Relaxed structures from a DFT study of Sb substituting for Si at the (114)[1-10] symmetric tilt grain boundary in C11b MoSi2

They can include metastable forms and reference structures, such as a clean host or a free molecule. Learned potentials proposed many of the starting structures, and made any amorphous part.

A periodic cell (48 Mo, 1 Sb and 95 Si atoms), relaxed in r2SCAN with the first 24 atoms held:
144
Lattice="6.792 -5.9819 0 6.792 5.9819 0 0 0 24.0344" pbc="T T T"
Si 7.597 -3.349 0.242
Si 5.333 2.633 0.242
Si 9.861 2.633 0.242
Mo 2.32 -0.952 0.492
Mo 6.848 -0.952 0.492
Mo 11.376 -0.952 0.492
Si 2.655 1.518 0.981
Si 7.183 1.518 0.981
Si 11.711 1.518 0.981
Si 4.716 -1.73 1.651
Si 9.244 -1.73 1.651
Si 6.98 4.252 1.651
Si 2.054 0.121 22.04
Si 6.582 0.121 22.04
Si 11.11 0.121 22.04
Si 6.552 -2.538 22.349
Si 4.288 3.444 22.349
Si 8.816 3.444 22.349
Mo 6.556 -5.119 22.925
Mo 4.292 0.863 22.925
Mo 8.82 0.863 22.925
Si 4.53 -1.563 23.307
Si 9.058 -1.563 23.307
Si 6.794 4.419 23.307
Mo 7.04 -5.204 2.053
Mo 4.777 0.778 2.053
Mo 9.305 0.779 2.054
Si 6.965 -2.637 2.548
Si 4.702 3.346 2.549
Si 9.229 3.345 2.548
Si 2.483 -0.054 2.996
Si 7.011 -0.053 2.998
Si 11.539 -0.053 2.999
Mo 4.734 -3.48 3.502
Mo 9.262 -3.48 3.497
Mo 6.998 2.503 3.502
Si 4.738 -0.905 4.037
Si 9.266 -0.905 4.04
Si 7.002 5.077 4.04
Si 6.996 -4.336 4.474
Si 4.734 1.647 4.474
Si 9.261 1.646 4.475
Mo 2.478 -1.776 4.976
Mo 7.005 -1.775 4.973
Mo 11.535 -1.774 4.976
Si 2.473 0.78 5.478
Si 7.001 0.783 5.49
Si 11.53 0.782 5.492
Si 9.266 -2.632 5.948
Si 4.736 -2.63 5.955
Si 7.004 3.354 5.958
Mo 4.739 -0.062 6.444
Mo 0.213 -0.061 6.452
Mo 9.268 -0.059 6.453
Si 6.995 -3.475 6.975
Si 4.744 2.511 6.977
Si 9.265 2.505 6.98
Si 2.473 -0.907 7.444
Si 6.991 -0.901 7.443
Si 11.539 -0.899 7.453
Mo 2.474 1.625 7.905
Mo 7.002 1.634 7.946
Mo 11.52 1.631 7.95
Si 4.723 -1.759 8.434
Si 9.255 -1.712 8.408
Si 7.008 4.229 8.448
Si 6.991 -5.208 8.896
Si 4.743 0.766 8.874
Si 9.268 0.787 8.908
Mo 6.951 -2.634 9.35
Mo 9.254 3.333 9.377
Mo 4.771 3.356 9.367
Si 2.476 -0.226 10.015
Si 7.011 -0.13 9.996
Si 11.525 -0.126 10.025
Si 4.746 -3.445 10.331
Si 7.041 2.543 10.331
Sb 9.281 -3.48 10.422
Mo 4.77 -0.891 10.862
Mo 9.271 -0.832 10.939
Mo 7.035 5.105 10.903
Si 6.729 -4.428 11.319
Si 4.731 1.51 11.28
Si 9.078 1.598 11.3
Si 3.786 -2.614 12.309
Si 6.048 3.355 12.313
Si 8.223 -2.568 12.508
Mo 6.804 0.941 12.51
Mo 11.256 0.96 12.536
Mo 2.142 0.94 12.607
Si 1.885 -1.541 13.023
Si 6.318 -1.493 12.963
Si 10.95 -1.524 13.027
Si 6.596 -4.281 13.71
Si 4.317 1.731 13.669
Si 8.893 1.729 13.692
Mo 4.271 -0.778 14.113
Mo 8.845 -0.765 14.133
Mo 6.553 5.196 14.105
Si 4.362 -3.346 14.601
Si 6.629 2.619 14.601
Si 8.902 -3.37 14.654
Si 6.583 0.041 15.038
Si 2.041 0.041 15.07
Si 11.115 0.05 15.056
Mo 6.59 -2.503 15.56
Mo 4.335 3.474 15.551
Mo 8.854 3.479 15.551
Si 6.585 -5.081 16.098
Si 4.329 0.904 16.085
Si 8.853 0.909 16.093
Si 4.329 -1.648 16.53
Si 8.858 -1.648 16.542
Si 6.596 4.33 16.53
Mo 2.056 1.769 17.044
Mo 6.584 1.77 17.026
Mo 11.113 1.772 17.031
Si 2.06 -0.789 17.545
Si 6.587 -0.784 17.539
Si 11.117 -0.786 17.542
Si 6.585 -3.353 18.008
Si 4.324 2.622 18.011
Si 8.85 2.623 18.009
Mo 4.319 0.058 18.504
Mo 8.848 0.058 18.506
Mo 13.376 0.056 18.505
Si 4.32 -2.514 19.035
Si 8.848 -2.515 19.038
Si 6.584 3.467 19.034
Si 2.056 0.898 19.508
Si 6.584 0.899 19.501
Si 11.113 0.9 19.502
Mo 2.059 -1.642 19.992
Mo 6.586 -1.641 19.992
Mo 11.115 -1.642 19.992
Si 6.585 -4.235 20.498
Si 4.322 1.747 20.499
Si 8.849 1.746 20.499
Si 4.316 -0.783 20.936
Si 8.843 -0.783 20.937
Si 6.579 5.198 20.937
Mo 4.33 -3.35 21.436
Mo 8.858 -3.351 21.438
Mo 6.594 2.632 21.436

A slab (48 Mo, 1 Sb and 95 Si atoms, net moment 1.7 μB), relaxed in r2SCAN with the first 24 atoms held:
144
Lattice="6.792 -5.9819 0 6.792 5.9819 0 0 0 35.92" pbc="T T F"
Si 2.052 0.13 16.226
Si 6.58 0.13 16.226
Si 11.108 0.13 16.226
Si 6.548 -2.53 16.537
Si 4.284 3.452 16.537
Si 8.812 3.452 16.537
Mo 6.553 -5.111 17.121
Mo 4.289 0.871 17.121
Mo 8.817 0.871 17.121
Si 4.532 -1.551 17.494
Si 9.06 -1.551 17.494
Si 6.796 4.431 17.494
Si 7.612 -3.339 18.455
Si 5.348 2.643 18.455
Si 9.876 2.643 18.455
Mo 2.321 -0.945 18.718
Mo 6.849 -0.945 18.718
Mo 11.377 -0.945 18.718
Si 2.659 1.523 19.21
Si 7.187 1.523 19.21
Si 11.715 1.523 19.21
Si 4.719 -1.729 19.872
Si 9.247 -1.729 19.872
Si 6.983 4.253 19.872
Si 4.021 -2.664 6.495
Si 8.549 -2.664 6.495
Si 6.285 3.318 6.495
Mo 2.046 0.941 6.883
Mo 6.574 0.941 6.883
Mo 11.102 0.941 6.883
Si 1.989 -1.564 7.262
Si 6.517 -1.564 7.262
Si 11.045 -1.564 7.262
Si 6.567 -4.23 7.659
Si 4.303 1.752 7.659
Si 8.831 1.752 7.659
Mo 4.311 -0.801 8.266
Mo 8.839 -0.801 8.266
Mo 6.575 5.181 8.266
Si 4.335 -3.384 8.798
Si 8.863 -3.384 8.798
Si 6.599 2.598 8.798
Si 2.05 0.057 9.235
Si 6.578 0.057 9.235
Si 11.106 0.057 9.235
Mo 6.578 -2.504 9.714
Mo 4.314 3.478 9.714
Mo 8.842 3.478 9.714
Si 6.58 -5.054 10.209
Si 4.316 0.927 10.209
Si 8.844 0.928 10.209
Si 4.318 -1.641 10.687
Si 8.846 -1.641 10.687
Si 6.582 4.341 10.687
Mo 2.05 1.774 11.224
Mo 6.578 1.774 11.224
Mo 11.106 1.774 11.224
Si 2.053 -0.785 11.707
Si 6.58 -0.785 11.707
Si 11.108 -0.785 11.707
Si 6.58 -3.359 12.182
Si 4.316 2.623 12.182
Si 8.844 2.623 12.182
Mo 4.315 0.063 12.678
Mo 8.843 0.063 12.678
Mo 13.371 0.063 12.678
Si 4.314 -2.508 13.21
Si 8.842 -2.508 13.21
Si 6.578 3.474 13.21
Si 2.051 0.905 13.679
Si 6.579 0.905 13.679
Si 11.107 0.905 13.679
Mo 2.054 -1.634 14.178
Mo 6.582 -1.634 14.178
Mo 11.11 -1.634 14.178
Si 6.581 -4.227 14.678
Si 4.317 1.755 14.678
Si 8.845 1.755 14.678
Si 4.311 -0.773 15.113
Si 8.839 -0.773 15.113
Si 6.575 5.209 15.113
Mo 4.327 -3.341 15.626
Mo 8.855 -3.341 15.626
Mo 6.591 2.641 15.626
Mo 7.045 -5.199 20.282
Mo 4.782 0.784 20.282
Mo 9.309 0.784 20.282
Si 6.971 -2.633 20.78
Si 4.708 3.349 20.782
Si 9.234 3.349 20.782
Si 2.487 -0.048 21.236
Si 7.015 -0.045 21.238
Si 11.544 -0.048 21.236
Mo 4.738 -3.475 21.73
Mo 9.266 -3.475 21.73
Mo 7.002 2.51 21.735
Si 4.745 -0.903 22.272
Si 9.271 -0.903 22.272
Si 7.009 5.082 22.28
Si 7.003 -4.333 22.713
Si 4.739 1.649 22.714
Si 9.267 1.649 22.714
Mo 2.485 -1.772 23.215
Mo 7.013 -1.769 23.206
Mo 11.541 -1.772 23.214
Si 2.478 0.785 23.734
Si 7.007 0.792 23.747
Si 11.538 0.785 23.733
Si 4.745 -2.63 24.196
Si 9.274 -2.631 24.196
Si 7.01 3.357 24.21
Mo 0.218 -0.055 24.692
Mo 4.741 -0.06 24.686
Mo 9.279 -0.06 24.685
Si 7.01 -3.478 25.216
Si 4.746 2.508 25.233
Si 9.273 2.509 25.234
Si 2.468 -0.903 25.709
Si 7.008 -0.901 25.706
Si 11.549 -0.903 25.707
Mo 2.479 1.642 26.189
Mo 11.539 1.641 26.189
Mo 7.009 1.653 26.206
Si 4.752 -1.775 26.669
Si 9.266 -1.776 26.669
Si 7.01 4.229 26.703
Si 4.719 0.763 27.116
Si 9.304 0.763 27.116
Si 7.008 -5.152 27.218
Mo 7.009 -2.602 27.586
Mo 4.74 3.333 27.651
Mo 9.279 3.334 27.651
Si 7.007 -0.096 28.237
Si 2.466 -0.081 28.253
Si 11.55 -0.082 28.251
Si 4.749 -3.426 28.596
Si 9.264 -3.427 28.602
Si 6.999 2.643 28.733
Mo 4.721 -0.906 29.027
Mo 9.294 -0.909 29.025
Mo 7.006 5.11 29.011
Si 4.917 1.464 29.423
Si 9.035 1.456 29.419
Sb 6.983 -4.205 30.069

A slab (48 Mo, 1 Sb and 95 Si atoms, net moment 0.7 μB), relaxed in r2SCAN with the first 24 atoms held:
144
Lattice="6.792 -5.9819 0 6.792 5.9819 0 0 0 35.92" pbc="T T F"
Si 2.052 0.13 16.226
Si 6.58 0.13 16.226
Si 11.108 0.13 16.226
Si 6.548 -2.53 16.537
Si 4.284 3.452 16.537
Si 8.812 3.452 16.537
Mo 6.553 -5.111 17.121
Mo 4.289 0.871 17.121
Mo 8.817 0.871 17.121
Si 4.532 -1.551 17.494
Si 9.06 -1.551 17.494
Si 6.796 4.431 17.494
Si 7.612 -3.339 18.455
Si 5.348 2.643 18.455
Si 9.876 2.643 18.455
Mo 2.321 -0.945 18.718
Mo 6.849 -0.945 18.718
Mo 11.377 -0.945 18.718
Si 2.659 1.523 19.21
Si 7.187 1.523 19.21
Si 11.715 1.523 19.21
Si 4.719 -1.729 19.872
Si 9.247 -1.729 19.872
Si 6.983 4.253 19.872
Si 4.525 -2.688 6.519
Si 6.35 3.289 6.517
Mo 2.051 0.881 6.907
Mo 6.613 0.905 6.91
Mo 11.076 0.909 6.908
Si 2.053 -1.558 7.263
Si 6.65 -1.616 7.278
Si 11.04 -1.611 7.279
Si 8.845 1.767 7.636
Si 6.584 -4.24 7.667
Si 4.313 1.739 7.67
Mo 4.349 -0.816 8.271
Mo 8.844 -0.762 8.291
Mo 6.55 5.166 8.271
Si 8.843 -3.301 8.626
Si 4.3 -3.41 8.809
Si 6.601 2.574 8.808
Si 2.054 0.07 9.224
Si 6.573 0.039 9.254
Si 11.117 0.039 9.253
Mo 6.572 -2.513 9.727
Mo 4.325 3.469 9.727
Mo 8.845 3.482 9.708
Si 6.588 -5.053 10.199
Si 4.311 0.93 10.199
Si 8.845 0.912 10.211
Si 8.845 -1.66 10.675
Si 4.323 -1.644 10.691
Si 6.575 4.337 10.69
Mo 2.053 1.771 11.209
Mo 6.587 1.769 11.232
Mo 11.104 1.77 11.232
Si 2.052 -0.789 11.704
Si 6.587 -0.792 11.708
Si 11.103 -0.791 11.708
Si 6.583 -3.365 12.18
Si 4.316 2.617 12.179
Si 8.846 2.621 12.183
Mo 4.317 0.061 12.679
Mo 8.845 0.06 12.686
Mo 13.372 0.061 12.68
Si 4.316 -2.51 13.211
Si 8.843 -2.509 13.202
Si 6.578 3.472 13.211
Si 2.051 0.91 13.665
Si 6.58 0.902 13.681
Si 11.107 0.902 13.681
Mo 2.055 -1.634 14.18
Mo 6.582 -1.637 14.182
Mo 11.111 -1.637 14.182
Si 6.582 -4.228 14.677
Si 4.316 1.754 14.677
Si 8.845 1.756 14.677
Si 4.312 -0.773 15.112
Si 8.84 -0.775 15.114
Si 6.576 5.209 15.112
Mo 4.327 -3.342 15.63
Mo 8.855 -3.342 15.625
Mo 6.591 2.64 15.629
Mo 7.046 -5.198 20.283
Mo 4.782 0.783 20.283
Mo 9.31 0.784 20.283
Si 6.972 -2.632 20.782
Si 4.708 3.35 20.782
Si 9.235 3.35 20.783
Si 2.489 -0.048 21.236
Si 7.016 -0.046 21.237
Si 11.544 -0.048 21.236
Mo 4.739 -3.474 21.732
Mo 9.267 -3.474 21.732
Mo 7.002 2.509 21.735
Si 4.746 -0.904 22.273
Si 9.273 -0.902 22.273
Si 7.01 5.082 22.278
Si 7.003 -4.332 22.712
Si 4.739 1.649 22.712
Si 9.268 1.65 22.714
Mo 2.486 -1.77 23.215
Mo 7.014 -1.768 23.216
Mo 11.541 -1.771 23.213
Si 2.48 0.788 23.737
Si 7.008 0.793 23.74
Si 11.535 0.789 23.737
Si 4.746 -2.626 24.203
Si 9.275 -2.625 24.201
Si 7.013 3.359 24.203
Mo 0.218 -0.056 24.694
Mo 4.749 -0.064 24.689
Mo 9.272 -0.063 24.689
Si 7.011 -3.492 25.209
Si 4.75 2.512 25.226
Si 9.277 2.515 25.233
Si 2.481 -0.899 25.715
Si 7.012 -0.905 25.705
Si 11.541 -0.903 25.704
Mo 2.482 1.644 26.178
Mo 11.537 1.643 26.178
Mo 7.011 1.657 26.187
Si 4.756 -1.777 26.693
Si 9.268 -1.773 26.688
Si 7.013 4.222 26.692
Si 4.753 0.767 27.107
Si 9.298 0.772 27.117
Si 7.024 -5.176 27.179
Mo 4.741 3.346 27.639
Mo 7.013 -2.627 27.665
Mo 9.276 3.345 27.654
Si 11.546 -0.093 28.231
Si 6.996 -0.028 28.246
Si 2.455 -0.055 28.277
Si 4.68 -3.424 28.642
Si 9.254 -3.438 28.628
Si 6.955 2.605 28.698
Mo 7.004 5.102 29.031
Mo 4.772 -0.902 29.052
Mo 9.249 -0.922 29.052
Si 4.576 1.484 29.421
Si 8.968 1.458 29.423
Si 6.658 -4.444 29.581
Sb 6.987 -1.919 30.475

A slab (48 Mo and 96 Si atoms, net moment 0.7 μB), relaxed in r2SCAN with the first 24 atoms held:
144
Lattice="6.792 -5.9819 0 6.792 5.9819 0 0 0 35.92" pbc="T T F"
Si 2.052 0.13 16.226
Si 6.58 0.13 16.226
Si 11.108 0.13 16.226
Si 6.548 -2.53 16.537
Si 4.284 3.452 16.537
Si 8.812 3.452 16.537
Mo 6.553 -5.111 17.121
Mo 4.289 0.871 17.121
Mo 8.817 0.871 17.121
Si 4.532 -1.551 17.494
Si 9.06 -1.551 17.494
Si 6.796 4.431 17.494
Si 7.612 -3.339 18.455
Si 5.348 2.643 18.455
Si 9.876 2.643 18.455
Mo 2.321 -0.945 18.718
Mo 6.849 -0.945 18.718
Mo 11.377 -0.945 18.718
Si 2.659 1.523 19.21
Si 7.187 1.523 19.21
Si 11.715 1.523 19.21
Si 4.719 -1.729 19.872
Si 9.247 -1.729 19.872
Si 6.983 4.253 19.872
Si 4.54 -2.69 6.519
Si 6.339 3.289 6.518
Mo 2.049 0.879 6.907
Mo 6.611 0.907 6.909
Mo 11.074 0.908 6.908
Si 2.051 -1.56 7.265
Si 6.65 -1.613 7.278
Si 11.036 -1.609 7.279
Si 8.843 1.767 7.634
Si 6.583 -4.242 7.668
Si 4.311 1.738 7.671
Mo 4.347 -0.816 8.271
Mo 8.843 -0.761 8.291
Mo 6.548 5.166 8.271
Si 8.842 -3.301 8.622
Si 4.296 -3.409 8.809
Si 6.6 2.574 8.808
Si 2.052 0.069 9.225
Si 6.571 0.039 9.254
Si 11.116 0.039 9.254
Mo 6.57 -2.513 9.727
Mo 4.323 3.469 9.727
Mo 8.843 3.481 9.708
Si 6.586 -5.053 10.198
Si 4.31 0.93 10.199
Si 8.844 0.912 10.212
Si 8.844 -1.66 10.674
Si 4.322 -1.644 10.69
Si 6.573 4.338 10.69
Mo 2.052 1.77 11.209
Mo 6.585 1.769 11.232
Mo 11.103 1.77 11.232
Si 2.051 -0.789 11.704
Si 6.586 -0.791 11.707
Si 11.102 -0.791 11.707
Si 6.582 -3.365 12.179
Si 4.315 2.617 12.179
Si 8.845 2.621 12.183
Mo 4.316 0.061 12.679
Mo 8.844 0.06 12.686
Mo 13.371 0.061 12.679
Si 4.316 -2.51 13.211
Si 8.842 -2.509 13.202
Si 6.577 3.472 13.211
Si 2.05 0.91 13.665
Si 6.579 0.902 13.681
Si 11.106 0.902 13.681
Mo 2.054 -1.634 14.18
Mo 6.581 -1.637 14.182
Mo 11.111 -1.637 14.182
Si 6.582 -4.228 14.677
Si 4.316 1.754 14.677
Si 8.845 1.756 14.677
Si 4.311 -0.773 15.112
Si 8.839 -0.775 15.114
Si 6.576 5.209 15.112
Mo 4.327 -3.342 15.629
Mo 8.855 -3.342 15.625
Mo 6.591 2.64 15.629
Mo 7.046 -5.199 20.28
Mo 4.782 0.784 20.281
Mo 9.31 0.784 20.281
Si 6.971 -2.632 20.78
Si 4.709 3.35 20.784
Si 9.235 3.35 20.785
Si 2.489 -0.048 21.237
Si 7.016 -0.044 21.238
Si 11.544 -0.048 21.237
Mo 4.739 -3.474 21.729
Mo 9.267 -3.475 21.728
Mo 7.003 2.51 21.736
Si 4.746 -0.902 22.273
Si 9.273 -0.902 22.273
Si 7.01 5.082 22.281
Si 7.004 -4.335 22.709
Si 4.74 1.65 22.714
Si 9.269 1.65 22.716
Mo 2.486 -1.771 23.216
Mo 7.015 -1.769 23.205
Mo 11.544 -1.771 23.214
Si 2.48 0.787 23.736
Si 7.009 0.795 23.746
Si 11.538 0.787 23.736
Si 4.744 -2.627 24.2
Si 9.278 -2.627 24.198
Si 7.013 3.361 24.214
Mo 0.22 -0.057 24.695
Mo 4.746 -0.062 24.684
Mo 9.278 -0.063 24.684
Si 7.01 -3.497 25.188
Si 4.751 2.514 25.234
Si 9.275 2.514 25.241
Si 2.478 -0.901 25.721
Si 7.011 -0.898 25.695
Si 11.544 -0.905 25.716
Mo 2.491 1.637 26.174
Mo 11.53 1.636 26.176
Mo 7.013 1.664 26.2
Si 4.763 -1.779 26.683
Si 9.265 -1.782 26.683
Si 7.012 4.236 26.719
Si 4.715 0.761 27.113
Si 9.295 0.762 27.119
Si 7.021 -5.157 27.203
Mo 7.011 -2.626 27.573
Mo 4.747 3.34 27.655
Mo 9.285 3.335 27.667
Si 7.014 -0.067 28.236
Si 11.563 -0.082 28.257
Si 2.465 -0.042 28.301
Si 9.258 -3.46 28.631
Si 4.74 -3.447 28.632
Si 7.022 2.663 28.739
Mo 4.796 -0.939 29.049
Mo 9.226 -0.952 29.054
Mo 7.017 5.152 29.055
Si 5 1.437 29.424
Si 9.076 1.432 29.44
Si 6.825 -4.283 29.651
Si 7.012 -1.884 30.081

A slab (48 Mo, 1 Sb and 95 Si atoms, net moment 1.2 μB), relaxed in r2SCAN with the first 24 atoms held:
144
Lattice="6.792 -5.9819 0 6.792 5.9819 0 0 0 35.92" pbc="T T F"
Si 2.052 0.13 16.226
Si 6.58 0.13 16.226
Si 11.108 0.13 16.226
Si 6.548 -2.53 16.537
Si 4.284 3.452 16.537
Si 8.812 3.452 16.537
Mo 6.553 -5.111 17.121
Mo 4.289 0.871 17.121
Mo 8.817 0.871 17.121
Si 4.532 -1.551 17.494
Si 9.06 -1.551 17.494
Si 6.796 4.431 17.494
Si 7.612 -3.339 18.455
Si 5.348 2.643 18.455
Si 9.876 2.643 18.455
Mo 2.321 -0.945 18.718
Mo 6.849 -0.945 18.718
Mo 11.377 -0.945 18.718
Si 2.659 1.523 19.21
Si 7.187 1.523 19.21
Si 11.715 1.523 19.21
Si 4.719 -1.729 19.872
Si 9.247 -1.729 19.872
Si 6.983 4.253 19.872
Si 3.817 -2.717 6.511
Si 9.347 -2.716 6.511
Si 6.588 3.35 6.459
Sb 6.579 -1.702 6.844
Mo 2.04 0.939 6.887
Mo 11.117 0.938 6.887
Mo 6.579 0.998 6.866
Si 1.966 -1.52 7.266
Si 11.194 -1.523 7.268
Si 6.58 -4.317 7.718
Si 4.331 1.725 7.69
Si 8.828 1.727 7.688
Mo 4.284 -0.8 8.269
Mo 8.875 -0.799 8.269
Mo 6.579 5.156 8.292
Si 4.358 -3.386 8.793
Si 8.799 -3.385 8.793
Si 6.578 2.6 8.798
Si 6.58 0.049 9.213
Si 2.067 0.064 9.251
Si 11.091 0.064 9.251
Mo 6.579 -2.507 9.689
Mo 4.316 3.477 9.722
Mo 8.841 3.477 9.721
Si 6.579 -5.063 10.234
Si 4.321 0.927 10.205
Si 8.838 0.927 10.204
Si 4.31 -1.636 10.676
Si 8.848 -1.636 10.676
Si 6.579 4.329 10.703
Mo 2.051 1.777 11.226
Mo 6.58 1.769 11.227
Mo 11.109 1.777 11.226
Si 2.053 -0.787 11.711
Si 6.579 -0.785 11.697
Si 11.106 -0.787 11.711
Si 6.58 -3.353 12.176
Si 4.318 2.622 12.182
Si 8.843 2.622 12.182
Mo 4.316 0.062 12.679
Mo 8.842 0.062 12.679
Mo 13.371 0.063 12.683
Si 4.314 -2.508 13.209
Si 8.843 -2.508 13.209
Si 6.578 3.471 13.213
Si 2.052 0.906 13.679
Si 6.578 0.904 13.677
Si 11.105 0.906 13.679
Mo 2.053 -1.635 14.18
Mo 6.582 -1.635 14.174
Mo 11.11 -1.635 14.18
Si 6.581 -4.226 14.677
Si 4.317 1.754 14.678
Si 8.845 1.754 14.678
Si 4.311 -0.774 15.113
Si 8.839 -0.774 15.113
Si 6.575 5.208 15.116
Mo 4.326 -3.341 15.627
Mo 8.854 -3.341 15.627
Mo 6.59 2.64 15.628
Mo 7.045 -5.198 20.284
Mo 4.781 0.784 20.284
Mo 9.309 0.784 20.284
Si 6.971 -2.632 20.782
Si 4.707 3.35 20.782
Si 9.235 3.35 20.782
Si 2.488 -0.047 21.236
Si 7.016 -0.047 21.236
Si 11.544 -0.047 21.236
Mo 4.738 -3.473 21.735
Mo 9.266 -3.473 21.735
Mo 7.002 2.509 21.735
Si 4.745 -0.902 22.273
Si 9.273 -0.902 22.273
Si 7.009 5.08 22.273
Si 7.003 -4.332 22.713
Si 4.739 1.65 22.713
Si 9.267 1.65 22.713
Mo 2.486 -1.769 23.214
Mo 7.013 -1.769 23.214
Mo 11.541 -1.769 23.214
Si 2.48 0.79 23.738
Si 7.008 0.79 23.738
Si 11.536 0.79 23.738
Si 4.748 -2.625 24.2
Si 9.276 -2.625 24.2
Si 7.011 3.357 24.2
Mo 0.217 -0.057 24.69
Mo 4.745 -0.057 24.69
Mo 9.273 -0.057 24.69
Si 7.013 -3.47 25.229
Si 4.749 2.512 25.229
Si 9.277 2.512 25.229
Si 2.482 -0.901 25.708
Si 7.01 -0.901 25.708
Si 11.538 -0.901 25.708
Mo 2.482 1.649 26.193
Mo 7.01 1.649 26.193
Mo 11.538 1.649 26.193
Si 4.745 -1.771 26.679
Si 9.273 -1.772 26.679
Si 7.009 4.21 26.679
Si 7.031 -5.211 27.121
Si 4.767 0.771 27.121
Si 9.295 0.771 27.121
Mo 7.006 -2.631 27.64
Mo 4.742 3.351 27.639
Mo 9.27 3.351 27.639
Si 2.47 -0.079 28.255
Si 6.998 -0.079 28.255
Si 11.526 -0.079 28.255
Si 4.682 -3.392 28.651
Si 9.21 -3.392 28.65
Si 6.946 2.59 28.651
Mo 4.743 -0.885 29.031
Mo 9.27 -0.885 29.031
Mo 7.007 5.096 29.031
Si 6.708 -4.49 29.423
Si 4.445 1.493 29.423
Si 8.972 1.492 29.422
